Relaxed structures: AlRh on amorphous Al2O3

The learned potential PET-MAD made the oxide and the electrode by melting and quenching. DFT then relaxed the atoms toward forces of 0.1 eV/Å.

A periodic stack of oxide and electrode (Al98O87Rh40), relaxed in r2SCAN:
225
Lattice="10.5 0 0 0 10.5 0 0 0 26.392" pbc="T T T"
O 10.078 10.153 0.075
O 7.55 8.408 0.327
Al 9.887 3.309 0.583
O 1.77 5.799 0.563
O 6.953 5.658 0.798
Al 0.146 6.267 0.879
O 1.157 3.126 1.215
O 4.36 1.739 1.301
O 9.091 1.868 1.326
O 4.107 4.593 1.275
O 2.33 9.524 1.431
O 6.52 3.221 1.533
Al 4.968 10.421 1.548
O 6.735 0.202 1.586
O 9.801 4.834 1.646
Al 9.937 0.319 1.733
Al 7.422 1.763 1.885
Al 2.72 5.443 1.952
O 5.501 8.604 2.015
Al 7.292 8.989 2.048
Al 4.843 3.205 2.19
O 0.255 7.536 2.157
O 0.813 1.003 2.517
Al 1.793 8.279 2.548
Al 7.127 5.803 2.554
O 9 9.58 2.608
O 3.056 7.058 2.67
O 7.875 7.387 2.825
Al 2.392 0.286 2.943
Al 1.277 2.762 2.987
Al 4.681 7.585 3.158
O 4.146 10.442 3.151
O 2.057 4.559 3.348
Al 9.551 4.538 3.445
O 5.598 6.106 3.396
Al 9.474 7.822 3.444
O 7.81 4.457 3.522
O 7.593 1.812 3.604
O 2.725 1.974 3.675
O 5.231 3.52 3.949
O 1.609 9.423 3.885
O 10.405 3.135 4.146
O 9.843 6.078 4.153
Al 6.932 3.122 4.635
O 6.613 9.899 4.569
O 4.392 8.342 4.738
Al 4.903 10.035 4.691
Al 7.837 0.557 4.85
Al 5.417 5.226 4.954
Al 2.328 4.964 5.058
O 10.015 8.27 5.114
O 9.529 0.423 5.298
Al 2.831 1.844 5.438
O 3.788 5.852 5.43
Al 0.537 9.785 5.366
O 1.302 1.039 5.706
Al 10.14 6.59 5.812
O 3.889 0.441 5.892
Al 10.298 2.015 5.893
O 6.66 4.353 5.874
O 7.276 1.823 5.984
O 2.517 3.485 6.019
O 1.104 5.608 6.169
O 6.035 6.63 6.199
Al 4.482 7.374 6.205
O 1.529 9.087 6.671
O 8.909 6.094 6.989
Al 7.131 5.569 7.132
Al 2.976 9.932 7.202
O 4.205 8.609 7.448
Al 1.449 4.19 7.451
Al 7.842 1.866 7.68
Rh 10.019 2.889 8.265
Al 1.49 1.498 8.487
Al 9.33 5.301 8.625
Rh 0.961 9.623 8.793
Al 5.312 1.969 8.904
Rh 7.41 3.776 9.182
Al 4.826 8.323 9.153
Al 5.188 4.664 9.309
Rh 3.143 3.202 9.379
Al 9.09 9.209 9.493
Rh 6.963 0.259 9.623
Rh 3.375 6.158 9.627
Rh 6.632 6.642 9.694
Al 1.042 7.413 9.706
Rh 1.007 5.016 9.764
Rh 9.961 0.954 10.494
Rh 9.179 6.715 10.675
Al 1.878 0.135 10.849
Al 1.081 2.754 10.911
Rh 3.083 8.569 10.924
Al 4.708 0.078 10.995
Al 7.797 2.057 11.074
Rh 9.451 3.85 11.093
Rh 5.451 2.899 11.172
Al 6.929 8.762 11.231
Al 3.318 4.427 11.537
Al 4.927 6.743 11.469
Rh 0.183 8.937 11.525
Al 7.185 4.807 11.565
Rh 3.109 1.905 11.978
Al 0.674 5.997 12.052
Rh 6.577 0.442 12.556
Al 8.995 10.473 12.572
Rh 7.069 6.915 12.833
Rh 2.945 6.513 12.958
Rh 4.877 8.709 13.039
Rh 0.939 0.748 13.114
Rh 1.311 3.894 13.105
Al 9.351 7.567 13.09
Al 9.723 2.551 13.203
Rh 5.185 4.928 13.244
Al 1.744 8.658 13.364
Rh 7.278 3 13.465
Al 3.599 0.152 13.602
Al 4.843 2.591 13.607
Rh 9.192 5.053 13.558
Al 7.172 9.099 14.241
Rh 10.114 9.308 14.595
Al 3.088 4.628 14.736
Rh 0.679 6.504 14.679
Rh 8.456 0.979 14.95
Rh 2.78 2.03 14.901
Rh 5.755 0.851 15.04
Al 7.018 5.055 14.967
Rh 5.526 7.023 15.039
Al 3.059 7.367 15.305
Rh 8.463 7.144 15.403
Al 0.401 1.194 15.54
Al 8.892 3.356 15.677
Al 4.829 9.304 15.746
Rh 2.273 9.744 15.673
Rh 0.786 3.806 15.753
Rh 4.937 3.387 16.07
Al 0.518 8.069 16.571
Al 8.608 9.588 16.591
Al 6.899 2.103 16.923
Al 9.883 5.553 16.892
Al 4.127 1.189 16.95
Al 4.807 5.528 16.976
Rh 2.14 5.879 17.002
Al 6.742 7.662 17.132
Rh 7.502 4.613 17.368
Rh 4.278 7.775 17.508
Rh 1.769 1.315 17.584
Al 2.718 3.561 17.567
Rh 6.223 10.222 17.656
Rh 9.103 7.708 18.04
Al 2.607 9.641 18.11
O 2.528 3.874 19.411
Al 2.625 5.746 19.444
O 3.485 8.709 19.401
Al 8.609 4.372 19.84
O 6.947 4.999 19.8
Al 5.223 9.215 19.825
O 6.846 10.155 19.945
O 9.395 8.325 20.097
O 6.239 7.705 20.181
O 8.071 2.596 20.287
O 10.326 3.645 20.344
O 1.614 6.982 20.36
Al 7.743 8.665 20.488
Al 5.817 6.022 20.586
O 0.596 1.357 20.67
Al 1.575 3.053 20.677
O 3.989 5.967 20.718
Al 7.093 1.215 20.813
Al 10.436 7.21 20.963
O 9.426 5.74 21.053
Al 3.007 8.15 21.087
Al 9.556 2.066 21.159
O 4.543 9.382 21.493
O 5.595 1.455 21.624
O 8.57 0.609 21.739
O 1.876 9.393 21.666
O 2.646 1.935 21.768
Al 1.498 0.568 21.933
O 1.702 4.534 21.938
Al 10.4 4.62 22.086
O 7.653 8.575 22.256
Al 4.238 2.172 22.436
O 6.172 5.949 22.396
Al 3.192 5.378 22.502
O 4.499 3.912 22.639
O 9.955 2.955 22.674
O 2.921 7.323 22.695
O 0.121 7.524 22.786
Al 5.143 10.104 23.034
Al 6.598 7.497 23.173
Al 8.386 10.051 23.196
Al 1.418 8.684 23.27
Al 6.057 4.422 23.364
O 0.748 0.011 23.498
O 7.408 3.248 23.485
O 6.734 0.082 23.659
O 9.736 5.196 23.728
O 4.276 1.028 23.85
O 5.194 8.392 23.787
Al 9.412 6.932 24.122
Al 9.213 3.514 24.192
Al 7.204 1.643 24.315
O 3.324 5.632 24.3
O 9.133 8.869 24.299
O 8.88 1.078 24.422
Al 3.768 7.416 24.428
O 7.517 6.829 24.526
O 2.41 8.635 24.835
Al 0.067 0.782 25.003
O 5.739 4.609 25.105
O 0.196 2.721 25.328
O 3.426 3.128 25.553
Al 4.521 1.599 25.717
O 6.229 2.121 25.654
O 1.8 0.858 25.781
Al 4.084 4.955 25.766
O 8.532 3.761 25.859
O 4.755 6.867 25.903
O 9.922 7.11 25.905
Al 9.126 8.729 26.021
Al 1.855 2.599 26.079
Al 6.55 7.005 26.089
Al 2.662 9.854 26.12
O 4.358 10.311 26.223
Al 6.844 3.962 26.339

A periodic stack of oxide and electrode (Al98O87Rh40), relaxed in r2SCAN:
225
Lattice="10.5 0 0 0 10.5 0 0 0 27.3733" pbc="T T T"
Al 1.174 0.525 0.178
O 6.621 3.414 0.317
O 3.964 4.29 0.483
O 9.296 4.423 0.454
Al 3.166 5.994 0.463
O 4.545 1.341 0.62
Al 6.309 1.727 0.663
O 6.601 5.878 0.663
Al 3.397 2.668 0.92
Al 4.085 10.091 0.967
O 2.32 9.951 1.057
Al 7.695 4.6 1.224
O 1.485 5.987 1.173
Al 1.466 7.991 1.238
O 10.138 8.187 1.169
Al 6.027 7.54 1.315
Al 10.495 5.171 1.546
O 0.164 1.014 1.626
O 4.352 6.767 1.673
O 5.464 9.405 1.842
O 6.688 1.345 2.314
O 9.23 6.098 2.378
Al 0.99 2.286 2.619
O 2.781 2.432 2.556
O 8.536 9.666 2.573
O 0.591 3.996 2.685
O 7.045 7.54 2.729
Al 8.866 7.887 2.801
O 7.761 4.031 2.858
O 2.255 7.892 2.865
Al 6.807 10.113 2.86
Al 9.733 0.34 3.296
Al 3.606 6.634 3.309
Al 7.081 2.591 3.671
O 3.04 4.996 3.688
Al 8.469 5.4 3.935
O 0.482 1.457 4.046
O 8.407 1.342 4.085
O 5.254 2.815 4.113
Al 3.424 3.138 4.146
Al 1.198 4.885 4.308
O 0.052 9.416 4.311
Al 1.491 8.39 4.358
O 6.467 9.447 4.424
O 8.769 7.249 4.503
Al 6.504 7.563 4.522
O 4.616 7.351 4.604
O 6.768 5.732 4.679
O 9.912 4.806 4.842
O 1.315 6.675 4.938
O 1.843 3.417 5.14
O 3.545 1.512 5.444
O 7.572 3.275 5.395
O 2.563 9.118 5.555
Al 0.857 2.024 5.672
Al 5.177 2.102 5.816
Al 8.292 1.627 5.9
Al 6.712 4.659 6.075
Al 3.921 8.09 6.092
O 6.536 1.078 6.18
Al 6.675 9.782 6.181
Al 10.294 9.764 6.164
Al 8.631 7.218 6.289
O 7.074 8.001 6.32
O 8.676 10.381 6.336
O 9.835 2.559 6.423
O 1.101 0.468 6.508
O 5.255 3.742 6.588
Al 9.6 4.332 6.568
Al 3.011 0.226 6.656
Al 1.167 6.837 6.742
O 10.242 8.024 6.733
O 4.879 9.455 6.659
O 8.218 5.501 6.815
O 2.915 6.967 7.081
O 0.448 5.324 7.258
Al 4.815 3.355 8.296
Rh 4.951 8.888 8.827
Al 3.343 6.836 8.869
Rh 3.863 1.116 8.978
Al 0.475 5.244 9.078
Rh 9.668 3.192 9.395
Al 7.507 4.523 9.354
Rh 2.684 3.688 9.521
Al 1.476 1.492 9.645
Rh 6.777 2.093 9.629
Rh 5.156 5.334 9.632
Al 2.659 9.409 9.648
Al 9.365 8.226 9.902
Al 9.051 0.831 10.056
Al 6.691 7.229 10.228
Rh 1.196 7.256 10.276
Rh 7.305 9.662 10.386
Rh 8.979 5.961 10.715
Rh 0.44 9.924 10.698
Al 4.983 10.362 10.845
Al 4.978 3.011 10.964
Al 3.257 5.371 11.237
Rh 4.266 7.604 11.157
Al 8.38 3.037 11.391
Rh 0.815 4.666 11.4
Rh 2.74 0.455 11.786
Rh 0.218 2.081 11.796
Al 2.525 2.893 11.888
Rh 6.637 4.762 11.909
Al 2.146 8.546 12.244
Rh 9.158 8.543 12.412
Rh 8.374 0.839 12.716
Al 6.749 9.358 12.747
Al 0.119 6.599 12.776
Al 7.811 6.578 13.045
Al 0.334 10.449 13.119
Rh 9.204 4.412 13.23
Al 5.134 6.375 13.207
Al 4.463 1.223 13.408
Rh 4.391 3.72 13.38
Rh 2.644 6.335 13.363
Rh 4.354 9.187 13.381
Al 6.826 2.756 13.518
Al 1.161 4.367 13.796
Rh 1.9 2.005 14.116
Al 9.96 2.201 14.248
Rh 1.007 8.343 14.441
Al 8.66 9.613 14.614
Rh 6.392 0.402 14.738
Al 2.557 10.244 14.733
Rh 6.379 7.867 14.802
Rh 6.973 5.016 14.932
Rh 9.187 7.038 15.026
Al 3.522 7.781 15.296
Rh 4.441 5.595 15.482
Al 2.882 3.745 15.562
Al 9.529 4.635 15.591
Rh 8.081 2.356 15.69
Rh 0.151 0.218 15.759
Rh 3.985 1.462 15.868
Rh 1.479 5.942 15.863
Al 5.667 3.121 15.956
Al 10.433 8.235 16.799
Rh 7.97 9.19 16.821
Al 7.498 6.652 16.892
Rh 2.277 9.097 16.945
Al 5.6 10.145 16.93
Rh 10.451 2.88 17.13
Al 1.891 1.25 17.242
Al 8.956 0.85 17.402
Rh 5.128 7.662 17.386
Rh 9.813 5.766 17.634
Al 3.259 6.042 17.622
Al 8.102 3.926 17.697
Rh 5.836 4.867 17.701
Rh 2.908 3.594 17.895
Rh 4.031 0.956 18.423
Al 3.805 9.074 18.762
Al 0.841 4.117 19.125
Al 5.002 3.174 19.215
Al 5.755 6.353 19.51
O 0.785 2.791 20.374
O 3.599 8.946 20.542
O 0.692 5.243 20.598
O 6.621 7.528 20.661
O 4.971 3.377 20.988
O 4.524 6.263 20.973
Al 0.056 1.419 21.1
O 0.746 10.244 21.095
Al 4.999 8.035 21.275
O 9.6 7.732 21.45
O 9.045 0.632 21.467
Al 2.185 9.382 21.498
Al 0.406 6.593 21.66
Al 0.718 3.923 21.936
Al 4.004 4.781 21.879
Al 7.85 7.442 21.954
O 1.772 7.715 22.036
O 6.702 1.146 22.13
Al 9.649 9.532 22.055
O 2.479 3.76 22.333
Al 5.729 2.561 22.477
O 10.107 2.587 22.524
O 5.331 9.252 22.461
Al 8.372 1.882 22.689
O 8.034 9.014 22.731
O 0.24 5.45 23.048
O 7.446 6.2 23.04
O 2.61 10.224 23.013
O 7.337 3.328 23.056
Al 6.877 10.226 23.181
O 4.799 3.936 23.283
O 4.444 1.449 23.446
O 3.571 6.02 23.437
Al 3.278 2.771 23.628
Al 2.49 7.35 23.614
O 0.045 9.684 23.672
Al 4.327 10.08 23.665
Al 7.393 4.804 24.024
O 8.178 0.828 24.139
Al 1.381 0.255 24.197
O 1.781 1.945 24.394
O 3.556 8.513 24.474
Al 4.39 5.053 24.668
O 1.12 7.303 24.684
O 5.908 9.962 24.703
Al 10.399 5.869 24.805
O 8.859 4.778 25.011
O 3.302 3.735 25.215
Al 0.05 8.728 25.218
O 6.064 4.81 25.306
Al 8.601 0.784 25.809
Al 1.777 3.096 25.751
O 0.68 4.456 25.828
O 9.613 7.24 25.881
O 1.212 10.15 25.908
Al 3.719 7.971 26.095
O 9.691 2.051 26.24
Al 9.567 3.76 26.223
O 9.224 9.671 26.188
O 4.24 6.214 26.26
Al 6.299 9.638 26.363
O 7.087 0.671 26.856
O 4.64 9.241 26.864
Al 5.592 4.815 27.029
O 2.473 7.645 27.22
Al 8.915 8.23 27.162
O 1.98 2.179 27.28
O 7.131 8.344 27.326

A periodic stack of oxide and electrode (Al98O87Rh40), relaxed in r2SCAN:
225
Lattice="10.5 0 0 0 10.5 0 0 0 27.3578" pbc="T T T"
O 4.225 5.124 0.048
O 10.34 7.163 0.132
O 5.078 2.178 0.165
O 7.141 3.944 0.215
O 6.062 10.053 0.389
O 2.947 0.048 0.459
Al 5.465 3.918 0.528
Al 6.01 8.331 0.467
O 0.692 1.267 0.696
Al 2.624 4.964 0.844
O 7.702 7.867 0.87
O 10.118 3.669 1.139
Al 6.036 1.035 1.216
Al 8.35 3.242 1.205
O 1.223 8.962 1.218
O 4.597 7.784 1.336
O 7.787 1.526 1.621
O 2.728 3.394 1.655
Al 1.463 0.12 1.808
O 1.748 6.013 1.935
Al 0.614 7.428 1.89
O 5.385 3.855 2.39
O 9.579 6.574 2.482
O 4.839 1.199 2.612
Al 9.993 4.816 2.61
O 8.294 4.188 2.725
Al 8.019 7.465 2.697
Al 8.643 0.436 2.831
Al 3.934 2.825 2.786
O 6.48 6.498 2.76
O 10.4 0.263 2.871
Al 4.884 7.308 2.984
O 8.067 9.244 3.009
Al 6.695 4.791 3.188
O 2.348 0.174 3.355
Al 4.089 10.435 3.635
Al 2.043 6.069 3.738
O 1.186 7.66 3.734
O 3.86 6.069 3.751
O 0.725 4.791 3.918
O 4.852 8.841 3.962
O 8.086 0.855 4.406
Al 0.709 0.066 4.486
O 3.33 2.839 4.48
O 8.04 7.376 4.678
Al 8.223 9.169 4.821
O 6.885 4.861 4.885
O 0.545 1.695 5.195
O 9.941 9.396 5.152
O 4.402 0.491 5.275
Al 0.617 8.093 5.39
O 9.341 4.365 5.629
Al 4.002 5.841 5.617
O 2.212 5.938 5.611
Al 1.958 2.609 5.672
Al 0.526 5.159 5.739
Al 8.355 5.901 5.671
O 1.794 9.563 5.748
Al 5.357 8.793 5.825
Al 4.456 2.31 5.868
Al 7.438 1.062 5.999
O 5.09 7.097 6.019
O 6.931 9.716 5.979
O 10.2 6.704 6.068
O 6.194 2.363 6.213
Al 9.873 2.758 6.192
O 4.577 4.259 6.286
Al 6.351 4.2 6.397
Al 3.13 10.439 6.506
O 0.969 3.673 6.647
O 2.99 1.716 6.817
O 8.711 1.763 6.934
O 7.427 5.407 7.206
O 4.315 9.367 7.226
Al 7.572 6.029 8.848
Al 4.53 8.977 8.972
Al 7.922 9.023 9.421
Rh 9.66 7.261 9.661
Al 0.875 3.675 9.798
Al 6.99 2.198 9.864
Rh 6.157 7.533 10.18
Al 1.678 6.722 10.422
Rh 2.53 9.031 10.358
Al 0.142 9.398 10.377
Rh 6.051 10.461 10.369
Al 3.624 0.799 10.47
Rh 9.288 2.767 10.504
Rh 6.754 4.556 10.733
Al 4.579 5.792 10.669
Rh 1.143 1.142 10.818
Rh 2.637 4.502 11.221
Al 8.225 6.362 11.434
Al 4.846 3.177 11.53
Rh 10.475 5.296 11.593
Al 8.931 0.631 11.664
Rh 8.415 8.723 11.831
Rh 3.426 7.317 12.323
Al 5.844 9.001 12.256
Rh 7.034 2.14 12.353
Al 0.783 3.02 12.409
Rh 0.657 7.982 12.45
Al 8.822 3.838 12.611
Rh 3.35 10.001 12.554
Rh 6.038 6.635 12.79
Rh 3.057 2.211 12.856
Al 1.113 0.295 13.115
Al 6.448 4.248 13.443
Rh 4.116 4.863 13.414
Al 1.683 5.88 13.379
Al 5.178 0.892 13.467
Rh 8.66 6.059 13.813
Rh 9.528 1.713 13.858
Rh 7.438 10.353 13.871
Al 9.611 8.989 13.976
Al 2.212 8.598 14.38
Rh 0.139 4.279 14.482
Rh 4.769 8.814 14.484
Al 7.075 7.858 14.574
Al 1.574 2.289 15.012
Al 4.277 3.155 15.099
Rh 6.515 2.147 15.217
Rh 3.416 0.636 15.265
Al 4.285 6.562 15.25
Al 8.463 3.668 15.395
Rh 0.413 7.085 15.425
Rh 0.572 10.289 15.531
Rh 6.435 5.235 15.61
Rh 2.414 5.024 15.677
Al 8.751 0.819 16.02
Al 6.296 10.13 16.133
Rh 8.653 8.871 16.181
Al 8.513 6.393 16.275
Rh 10.413 2.526 16.777
Al 3.752 9.122 16.782
Rh 5.974 7.75 16.918
Al 0.181 5.03 17.082
Rh 2.993 2.866 17.162
Al 5.939 3.479 17.399
Al 0.507 8.576 17.417
Al 4.642 1.195 17.453
Al 1.659 0.886 17.567
Rh 4.52 5.452 17.563
Rh 2.126 6.76 17.705
Rh 8.256 4.281 17.831
Rh 7.25 1.381 17.861
Rh 9.868 0.019 18.313
Al 6.862 6.106 18.447
Rh 9.231 7.076 18.486
Al 7.721 9.169 18.463
Al 2.534 4.539 18.746
Rh 5.333 9.765 18.699
Rh 2.341 9.448 18.777
Al 9.34 2.386 18.899
Al 4.26 7.505 18.918
Al 7.416 3.748 20.196
Al 2.044 6.697 20.172
O 1.987 4.861 20.406
O 8.97 2.868 20.579
O 3.67 7.544 20.738
O 5.372 10.12 20.921
O 6.059 2.813 20.96
Al 8.761 6.722 21.045
O 0.76 7.529 21.027
O 7.475 5.345 21.138
Al 1.069 9.298 21.225
Al 6.251 1.062 21.444
Al 4.093 9.113 21.548
O 10.293 0.009 21.556
O 2.646 10.248 21.563
O 0.909 2.502 21.681
O 8.259 8.279 21.662
Al 9.672 1.775 21.753
O 7.925 0.764 21.874
O 3.324 2.85 22.039
Al 1.947 4.062 22.053
Al 2.25 1.406 22.162
Al 8.768 9.782 22.216
O 4.892 5.184 22.489
Al 5.009 3.219 22.565
O 2.208 5.933 22.609
O 9.654 6.172 22.579
Al 6.639 5.25 22.677
O 5.362 1.38 22.948
Al 0.745 6.929 22.912
O 1.093 8.681 23.089
Al 3.802 6.405 23.219
O 4.316 8.315 23.244
O 6.804 3.627 23.329
O 9.491 2.372 23.422
O 1.428 0.954 23.746
O 7.198 6.424 23.775
O 1.684 3.755 23.959
O 9.271 10.018 24.002
Al 0.613 9.912 24.175
Al 0.539 2.451 24.263
Al 8.155 3.1 24.331
Al 9.096 6.083 24.339
O 4.538 3.23 24.537
Al 5.536 1.786 24.632
O 0.374 6.54 24.705
Al 4.703 9.399 24.74
O 6.55 9.312 24.755
O 3.615 5.794 24.912
O 8.905 4.494 24.991
Al 6.897 7.555 25.014
O 7.295 1.59 25.079
Al 3.038 3.967 25.15
Al 7.953 10.407 25.166
O 4.468 0.566 25.342
O 8.555 7.493 25.499
O 10.44 2.086 25.906
O 3.742 8.608 25.926
O 1.03 9.756 25.905
O 2.568 2.582 26.325
Al 0.892 6.321 26.345
O 5.805 7.244 26.335
Al 4.039 6.777 26.393
Al 10.468 0.463 26.694
O 8.946 9.999 26.662
Al 3.666 1.28 26.801
O 1.455 4.674 26.823
O 2.351 7.079 26.986
Al 8.97 8.143 27.055
Al 2.355 8.969 27.065
Al 0.929 2.929 27.321

A periodic stack of oxide and electrode (Al98O87Rh40), relaxed in r2SCAN:
225
Lattice="10.5 0 0 0 10.5 0 0 0 27.5214" pbc="T T T"
O 8.074 9.865 0.011
Al 3.834 1.47 0.174
O 4.771 2.993 0.191
O 5.15 0.151 0.448
Al 2.18 5.672 0.444
O 5.804 7.739 0.412
Al 9.41 5.526 0.482
Al 4.516 9.008 0.584
O 8.803 3.818 0.712
Al 6.394 3.458 0.765
Al 9.847 9.783 0.82
Al 6.842 0.248 0.912
O 9.972 1.028 1.023
O 7.259 1.935 0.993
O 0.537 5.245 1.015
O 8.34 6.663 1.07
O 1.216 9.655 1.094
O 2.355 7.277 1.191
Al 1.345 0.983 1.496
O 5.95 5.027 1.693
Al 6.768 6.746 1.668
Al 9.029 2.334 1.783
O 3.148 1.535 1.993
O 2.715 4.727 2.054
O 4.007 9.125 2.281
O 9.425 9.125 2.405
O 0.437 2.717 2.506
O 6.745 9.995 2.525
Al 0.999 4.414 2.56
Al 4.375 4.958 2.642
Al 2.987 7.749 2.758
O 4.322 6.63 3.206
O 1.068 0.334 3.276
O 8.245 2.263 3.336
O 7.022 7.532 3.293
Al 5.158 9.889 3.436
Al 3.766 2.192 3.51
Al 0.366 9.239 3.48
Al 8.022 9.156 3.549
O 5.159 1.115 3.849
O 4.64 3.724 3.863
O 1.649 8.039 3.885
O 0.226 4.916 3.993
Al 0.806 1.852 4.061
Al 6.928 1.597 4.249
Al 5.613 7.206 4.373
O 2.328 2.671 4.521
O 5.084 8.787 4.75
O 9.588 9.034 4.786
O 7.672 0.074 4.851
O 5.937 5.698 5.213
O 0.005 1.245 5.48
O 2.444 5.808 5.527
O 6.576 2.693 5.589
Al 10.273 5.058 5.644
Al 1.685 7.359 5.63
Al 5.323 4.017 5.69
Al 2.42 4.085 5.795
Al 9.032 0.307 5.964
O 0.023 6.776 6.112
O 8.642 4.615 6.167
Al 9.329 8.055 6.256
Al 7.277 5.77 6.407
O 7.769 7.382 6.376
O 0.76 3.757 6.495
O 3.881 3.72 6.625
O 1.848 8.817 6.573
Al 7.691 3.2 6.916
Al 0.124 2.176 7.02
O 8.835 1.864 7.08
O 9.258 9.553 7.243
O 6.415 4.472 7.263
O 1.113 1.099 8.002
Al 1.748 9.844 7.954
Rh 3.72 4.537 8.92
Al 9.114 9.441 9.03
Al 5.559 9.2 9.136
Rh 6.53 4.079 9.346
Al 4.615 2.271 9.479
Rh 6.612 0.828 9.576
Al 3.134 8.051 9.578
Al 1.304 1.201 9.89
Al 7.8 6.498 9.859
Al 0.438 6.765 9.852
Rh 5.349 6.846 9.867
Rh 3.503 10.465 9.935
Al 1.543 4.318 10.012
Rh 9.549 4.868 10.129
Rh 0.878 9.056 10.145
Al 8.096 2.7 10.571
Rh 7.418 8.779 10.697
Rh 9.306 0.481 10.786
Al 4.853 4.769 11.17
Rh 2.865 6.315 11.168
Rh 0.019 2.717 11.275
Rh 3.012 2.867 11.332
Rh 5.781 2.526 11.801
Rh 7.287 4.984 11.771
Al 4.911 8.337 11.751
Al 7.085 0.369 11.893
Rh 9.416 6.941 11.947
Rh 1.221 0.068 12.289
Al 3.927 0.762 12.329
Rh 0.733 5.052 12.421
Al 1.31 7.822 12.394
Al 9.429 9.336 12.507
Al 7.199 7.439 12.841
Al 1.442 2.496 13.195
Al 3.062 4.816 13.169
Al 9.15 3.659 13.324
Rh 3.264 9.101 13.319
Rh 4.987 6.458 13.549
Rh 9.754 1.225 13.605
Al 6.007 4.152 13.792
Rh 6.13 9.473 13.803
Al 6.204 1.484 14.019
Rh 3.962 2.652 14.106
Rh 7.987 5.613 14.229
Al 10.328 6.274 14.386
Rh 2.194 6.741 14.579
Rh 8.693 8.345 14.717
Al 0.785 9.194 14.73
Al 8.209 0.152 15.048
Rh 1.777 0.962 15.047
Al 4.085 0.314 15.052
Rh 1.753 3.957 15.122
Al 4.105 8.133 15.334
Rh 7.847 2.681 15.381
Al 10.344 2.274 15.774
Al 4.005 5.146 15.774
Rh 9.701 4.655 16.223
Al 5.536 2.733 16.316
Rh 6.513 4.962 16.255
Rh 6.16 0.209 16.43
Rh 6.206 7.756 16.491
Al 8.352 6.634 16.559
Rh 0.063 7.549 16.646
Rh 10.177 10.314 16.74
Rh 3.253 2.436 16.927
Al 1.412 5.571 16.886
Rh 3.335 9.938 17.252
Rh 3.274 7.126 17.438
Al 8.081 9.162 17.416
Al 8.114 1.427 17.572
Al 1.506 1.041 17.714
Al 8.008 4.361 18.123
Al 5.352 5.989 18.114
Rh 10.038 2.653 18.175
Al 1.337 8.702 18.321
Al 5.315 9.023 18.324
Al 4.787 1.193 18.478
Al 3.293 4.227 18.619
Rh 5.608 3.593 18.714
Rh 6.926 0.165 19.237
O 8.746 5.582 19.303
Al 9.781 6.946 19.879
O 0.65 8.23 19.967
Al 9.757 4.288 20.096
O 2.415 4.056 20.157
O 0.076 2.639 20.467
O 0.319 5.612 20.647
Al 5.127 4.882 20.947
O 8.484 0.5 21.03
Al 1.768 2.646 21.036
O 8.623 7.836 20.972
O 6.585 5.93 21.149
O 2.217 1.005 21.154
Al 9.206 2.022 21.425
O 8.576 3.713 21.409
Al 1.94 5.336 21.451
O 3.713 5.871 21.637
Al 1.286 8.511 21.591
Al 8.828 9.446 21.718
O 2.929 9.048 21.871
Al 7.145 7.332 22.098
Al 7.4 4.738 22.187
Al 3.351 0.376 22.29
O 5.895 3.853 22.407
O 10.497 9.422 22.44
O 1.632 3.764 22.496
O 1.617 6.93 22.477
Al 3.665 7.484 22.619
O 5.445 7.803 22.633
O 3.801 2.109 22.902
O 7.531 9.045 22.872
O 9.75 1.973 23.111
O 7.923 6.063 23.287
O 4.476 10.224 23.504
Al 5.429 2.55 23.561
Al 5.919 9.232 23.591
Al 2.916 3.521 23.889
O 6.876 1.618 23.96
Al 0.088 3.324 24.058
O 10.367 5.097 24.086
Al 1.158 6.364 24.244
Al 0.144 9.404 24.226
O 2.625 5.293 24.332
Al 8.547 1.399 24.354
O 10.332 7.635 24.446
O 3.328 7.833 24.396
Al 9.02 6.348 24.705
O 1.582 2.643 24.789
O 4.518 3.481 24.805
O 1.602 10.179 24.829
O 9.159 10.251 24.865
Al 3.784 9.568 25.184
O 9.213 2.74 25.343
O 5.615 8.978 25.342
O 5.215 6.123 25.648
Al 3.398 6.387 25.551
O 7.869 7.586 25.599
Al 2.031 1.192 25.696
O 3.739 0.8 25.873
Al 6.176 7.486 26.131
Al 8.717 9.021 26.138
O 9.129 5.393 26.249
Al 4.928 4.313 26.299
O 1.695 6.787 26.295
Al 8.428 3.799 26.454
O 6.714 4.031 26.607
O 3.298 8.859 26.843
O 3.454 5.126 26.929
O 10.28 8.721 26.918
O 1.96 1.552 27.408
Al 1.599 8.354 27.375
